Relaxed surfaces of MgHfO3 (R-3)

Miller indices refer to the conventional cell with roughly a = 5.3 Å, c = 14.2 Å. A slab's termination, or an adsorbate's site, needn't be the most stable one. Unless it was free, the lattice is the bulk crystal's, which may come from another functional.

A (0001) slab (6 Hf, 6 Mg and 18 O atoms), relaxed in r2SCAN+rVV10:
30
Lattice="5.2918 0 0 -2.6459 4.5828 0 0 0 28.4491" pbc="T T F"
Mg 0 0 8.077
O 1.862 0.082 8.386
O 4.29 1.571 8.386
O 1.786 2.93 8.386
Hf 0 3.055 9.267
Hf 2.646 1.528 9.727
O 0.837 1.668 10.681
O -1.62 3.024 10.681
O 0.783 4.474 10.681
Mg 0 0 11.607
Mg 0 3.055 12.203
O 1.583 0.011 13.078
O 4.491 1.365 13.078
O 1.864 3.207 13.078
Hf 2.646 1.528 13.871
Hf 0 0 14.578
O 3.446 0.162 15.371
O 1.063 1.517 15.371
O 3.428 2.903 15.371
Mg 0 3.055 16.246
Mg 2.646 1.528 16.842
O -0.783 1.637 17.768
O 1.62 3.086 17.768
O -0.837 4.443 17.768
Hf 0 0 18.722
Hf 0 3.055 19.182
O 0.784 1.446 20.063
O -1.786 3.181 20.063
O 1.002 4.539 20.063
Mg 2.646 1.528 20.372

A (10-17) slab (12 Hf, 12 Mg and 36 O atoms), relaxed in r2SCAN+rVV10:
60
Lattice="5.2918 0 0 -2.6459 11.6755 0 0 0 26.9105" pbc="T T F"
O -1.542 8.727 7.586
O 0.83 9.969 7.997
Mg -0.01 11.65 8.387
O -1.891 11.652 8.699
Hf -0.107 8.167 8.825
Hf 2.628 9.773 8.777
O -0.681 6.279 9.085
O 3.541 1.414 9.292
O 1.826 7.984 9.632
O 0.761 2.784 9.914
Mg -0.086 4.586 9.982
Mg 2.808 6.286 9.997
O -1.039 9.217 10.224
Hf -0.065 0.848 10.436
O 3.344 4.35 10.626
Hf 2.568 2.46 10.706
O 1.829 10.622 10.707
O 1.108 5.614 11.226
O 1.738 0.622 11.404
Mg 2.623 8.785 11.579
Mg -0.021 10.42 11.621
O 3.452 6.854 11.821
O 4.204 1.824 11.983
O 0.773 8.537 12.456
Hf 2.652 4.964 12.622
Hf 0.023 6.675 12.565
O 1.867 3.125 12.657
O -1.585 9.826 12.981
O -0.773 4.794 13.35
Mg 2.665 1.333 13.455
Mg -0.02 2.865 13.455
O 0.773 11.078 13.56
O 1.585 6.046 13.929
O 0.779 1.073 14.253
Hf -0.023 9.198 14.346
Hf 2.64 10.908 14.289
O -0.773 7.336 14.455
O 3.733 2.373 14.927
O 1.84 9.019 15.089
Mg 0.021 5.453 15.29
Mg 2.669 7.088 15.332
O 0.908 3.576 15.507
O -1.108 10.258 15.685
Hf 0.078 1.738 16.204
O 3.463 5.251 16.203
O 1.948 11.523 16.284
Hf 2.71 3.349 16.474
O 1.039 6.656 16.687
Mg 2.484 9.587 16.913
Mg 0.086 11.287 16.929
O 1.885 1.414 16.996
O 3.466 7.889 17.279
O 4.397 2.784 17.618
O 0.681 9.594 17.826
Hf 2.664 6.1 18.133
Hf 0.107 7.706 18.086
O 1.891 4.221 18.211
Mg 0.01 4.222 18.523
O -0.83 5.904 18.914
O 1.542 7.146 19.324

A (10-14) slab (8 Hf, 8 Mg and 24 O atoms), relaxed in r2SCAN+rVV10:
40
Lattice="5.2918 0 0 0 7.7012 0 0 0 26.1034" pbc="T T F"
O 1.031 6.216 7.557
O 3.382 7.38 8.349
O 1.91 3.403 8.399
Hf 2.457 5.315 8.594
Mg 2.515 1.46 8.8
Hf 5.175 6.885 8.976
Mg 0.108 3.165 9.262
O 4.404 4.925 9.275
O 0.665 1.068 9.396
O 1.549 5.923 10.236
O 3.714 2.177 10.272
O 4.504 7.067 11.108
O 0.779 3.231 11.175
Hf 5.273 1.183 11.433
Mg 5.284 5.141 11.471
Hf 2.642 2.85 11.857
Mg 2.632 6.655 11.861
O 1.832 0.848 12.155
O 3.415 4.673 12.228
O 4.214 1.894 13.003
O 1.078 5.807 13.1
O 1.877 3.028 13.876
O 3.46 6.854 13.948
Mg 2.66 1.046 14.242
Hf 2.649 4.851 14.247
Mg 0.008 2.561 14.633
Hf 0.019 6.518 14.67
O 4.513 4.47 14.928
O 0.788 0.635 14.996
O 1.578 5.524 15.831
O 3.743 1.779 15.867
O 4.627 6.633 16.707
O 0.888 2.776 16.828
Mg 5.184 4.536 16.841
Hf 0.117 0.816 17.128
Mg 2.776 6.241 17.303
Hf 2.834 2.386 17.51
O 3.382 4.298 17.705
O 1.91 0.321 17.754
O 4.26 1.485 18.546

A (0001) slab (10 Hf, 10 Mg and 30 O atoms), relaxed in r2SCAN+rVV10 with the first 20 atoms held:
50
Lattice="5.2918 0 0 -2.6459 4.5828 0 0 0 37.8237" pbc="T T F"
Hf 0 0 14.553
O 3.459 0.165 15.38
O 1.059 1.505 15.38
O 3.42 2.913 15.38
Mg 0 3.055 16.262
Mg 2.646 1.528 16.875
O -0.774 1.67 17.757
O 1.587 3.078 17.757
O -0.813 4.418 17.757
Hf 0 0 18.583
Hf 0 3.055 19.24
O 0.774 1.386 20.067
O -1.833 3.22 20.067
O 1.059 4.56 20.067
Mg 2.646 1.528 20.949
Mg 0 0 21.562
O 1.872 0.142 22.444
O 4.233 1.55 22.444
O 1.833 2.891 22.444
Hf 0 3.055 23.271
Mg 0 0 8.071
O 1.861 0.083 8.381
O 4.29 1.571 8.381
O 1.787 2.93 8.381
Hf 0 3.055 9.259
Hf 2.646 1.528 9.724
O 0.835 1.668 10.674
O -1.619 3.025 10.674
O 0.784 4.473 10.674
Mg 0 0 11.595
Mg 0 3.055 12.195
O 1.588 0.016 13.072
O 4.484 1.367 13.072
O 1.865 3.2 13.072
Hf 2.646 1.528 13.889
Hf 2.646 1.528 23.935
O 0.807 1.688 24.752
O -1.588 3.04 24.752
O 0.78 4.438 24.752
Mg 0 0 25.629
Mg 0 3.055 26.228
O 1.619 0.03 27.149
O 4.456 1.388 27.149
O 1.862 3.165 27.149
Hf 2.646 1.528 28.099
Hf 0 0 28.565
O 3.505 0.126 29.442
O 1.002 1.485 29.442
O 3.43 2.973 29.442
Mg 0 3.055 29.753
